Relaxed point defects in Cr2Ti2AlC3 (P63/mmc)

Each is one defect in a periodic cell, named by the atoms that it adds and removes. Nearby atoms may have rearranged, and its site needn't be the most stable one. Unless it was free, the lattice is the bulk crystal's, which may come from another functional.

One Al vacancy (Al23C72Cr48Ti48, net moment 1.3 μB), relaxed in r2SCAN:
191
Lattice="8.9677 0 0 8.9677 10.3416 0 17.9355 0 22.7813" pbc="T T T"
C 2.988 0.005 0.001
C 5.98 0.005 0.001
C 8.968 0.005 0.005
C 4.484 2.58 0.003
C 7.474 2.58 0.008
C 10.462 2.58 0.008
C 7.473 7.753 0
C 10.462 7.753 0
C 13.452 7.753 -0.001
Ti 2.993 1.731 1.238
Ti 5.975 1.731 1.238
Ti 7.472 4.319 1.233
Ti 10.463 4.319 1.233
Ti 13.452 4.319 1.232
Ti 8.968 6.901 1.243
Ti 11.958 6.904 1.238
Ti 14.945 6.904 1.238
Ti 10.464 9.479 1.231
Ti 13.452 9.486 1.238
Ti 16.439 9.479 1.231
Ti 8.968 1.731 1.265
C 4.484 0.869 2.609
C 7.477 0.871 2.644
C 10.458 0.871 2.644
C 8.968 3.445 2.588
C 5.967 3.455 2.552
C 11.968 3.455 2.552
C 7.472 6.04 2.604
C 10.464 6.04 2.604
C 13.452 6.05 2.601
C 11.958 8.619 2.565
C 14.945 8.619 2.565
C 17.935 8.609 2.554
Cr 13.452 2.629 3.559
Cr 7.43 2.652 3.556
Cr 10.505 2.652 3.556
Cr 8.968 5.169 3.577
Cr 11.963 5.184 3.574
Cr 14.94 5.184 3.574
Cr 10.469 7.787 3.562
Cr 13.452 7.801 3.564
Cr 16.434 7.787 3.562
Cr 11.957 10.338 3.582
Cr 14.946 10.338 3.582
Cr 17.935 10.279 3.561
Al 6.006 1.739 5.695
Al 11.93 1.739 5.695
Al 10.457 4.292 5.695
Al 13.452 4.328 5.695
Al 16.446 4.292 5.695
Al 11.95 6.894 5.695
Al 14.953 6.894 5.695
Al 17.935 6.878 5.695
Al 13.452 9.492 5.695
Al 16.48 9.496 5.695
Al 19.391 9.496 5.695
Cr 13.452 2.629 7.831
Cr 10.505 2.652 7.835
Cr 16.398 2.652 7.835
Cr 11.963 5.184 7.816
Cr 14.94 5.184 7.816
Cr 17.935 5.169 7.814
Cr 13.452 7.801 7.827
Cr 16.434 7.787 7.829
Cr 19.437 7.787 7.829
Cr 17.935 10.279 7.829
Cr 20.925 10.338 7.809
Cr 23.914 10.338 7.809
C 10.458 0.871 8.746
C 16.445 0.871 8.746
C 13.452 0.869 8.782
C 17.935 3.445 8.802
C 11.968 3.455 8.838
C 14.935 3.455 8.838
C 13.452 6.05 8.789
C 16.439 6.04 8.786
C 19.432 6.04 8.786
C 14.945 8.619 8.826
C 17.935 8.609 8.836
C 20.926 8.619 8.826
Ti 17.935 1.731 10.126
Ti 17.935 6.901 10.147
Ti 11.961 1.731 10.152
Ti 14.942 1.731 10.152
Ti 13.452 4.319 10.159
Ti 16.44 4.319 10.157
Ti 19.431 4.319 10.157
Ti 14.945 6.904 10.152
Ti 20.925 6.904 10.152
Ti 16.439 9.479 10.159
Ti 19.432 9.479 10.159
Ti 22.419 9.486 10.153
C 11.955 0.005 11.39
C 14.948 0.005 11.39
C 17.935 0.005 11.386
C 13.452 2.58 11.388
C 16.441 2.58 11.382
C 19.43 2.58 11.382
C 14.948 5.177 11.394
C 17.935 5.173 11.393
C 20.923 5.177 11.394
C 16.441 7.753 11.39
C 19.43 7.753 11.39
C 22.419 7.753 11.391
Ti 13.452 0.854 12.636
Ti 16.442 0.855 12.628
Ti 19.429 0.855 12.628
Ti 14.947 3.442 12.628
Ti 17.935 3.442 12.622
Ti 20.924 3.442 12.628
Ti 16.442 6.025 12.635
Ti 19.429 6.025 12.635
Ti 22.419 6.026 12.635
Ti 17.935 8.615 12.627
Ti 20.925 8.614 12.629
Ti 23.913 8.614 12.629
C 14.947 1.717 13.995
C 17.935 1.716 13.994
C 20.924 1.717 13.995
C 16.441 4.308 13.954
C 19.43 4.308 13.954
C 22.419 4.308 13.955
C 17.935 6.888 13.997
C 20.925 6.888 13.998
C 23.914 6.888 13.998
C 19.43 9.481 13.956
C 22.419 9.481 13.954
C 25.409 9.481 13.956
Cr 16.441 2.586 14.966
Cr 19.43 2.586 14.966
Cr 22.419 2.586 14.966
Cr 17.935 5.13 14.953
Cr 20.925 5.131 14.954
Cr 23.914 5.131 14.954
Cr 19.43 7.758 14.967
Cr 22.419 7.759 14.966
Cr 25.409 7.758 14.967
Cr 20.924 10.304 14.954
Cr 23.915 10.304 14.954
Cr 26.903 10.304 14.954
Al 16.44 0.867 17.086
Al 19.431 0.867 17.086
Al 22.419 0.868 17.086
Al 17.935 3.435 17.086
Al 20.924 3.434 17.086
Al 23.914 3.434 17.086
Al 19.43 6.038 17.086
Al 22.419 6.039 17.086
Al 25.409 6.038 17.086
Al 20.925 8.608 17.086
Al 23.914 8.608 17.086
Al 26.903 8.607 17.086
Cr 19.43 2.586 19.206
Cr 22.419 2.586 19.206
Cr 25.409 2.586 19.206
Cr 20.925 5.131 19.218
Cr 23.914 5.131 19.218
Cr 26.903 5.13 19.219
Cr 22.419 7.759 19.206
Cr 25.409 7.758 19.205
Cr 28.398 7.758 19.205
Cr 26.903 10.304 19.218
Cr 29.892 10.304 19.218
Cr 32.882 10.304 19.218
C 17.935 1.716 20.178
C 20.924 1.717 20.177
C 23.914 1.717 20.177
C 22.419 4.308 20.217
C 25.409 4.308 20.218
C 28.397 4.308 20.218
C 23.914 6.888 20.174
C 26.903 6.888 20.175
C 29.893 6.888 20.174
C 25.409 9.481 20.216
C 28.397 9.481 20.216
C 31.387 9.481 20.218
Ti 19.429 0.855 21.544
Ti 22.419 0.854 21.536
Ti 25.41 0.855 21.544
Ti 20.924 3.442 21.544
Ti 23.915 3.442 21.544
Ti 26.903 3.442 21.55
Ti 22.419 6.026 21.537
Ti 25.409 6.025 21.537
Ti 28.397 6.025 21.537
Ti 26.903 8.615 21.545
Ti 29.893 8.614 21.543
Ti 32.881 8.614 21.543
C 23.916 5.177 22.778
C 26.903 5.173 22.779
C 29.891 5.177 22.778
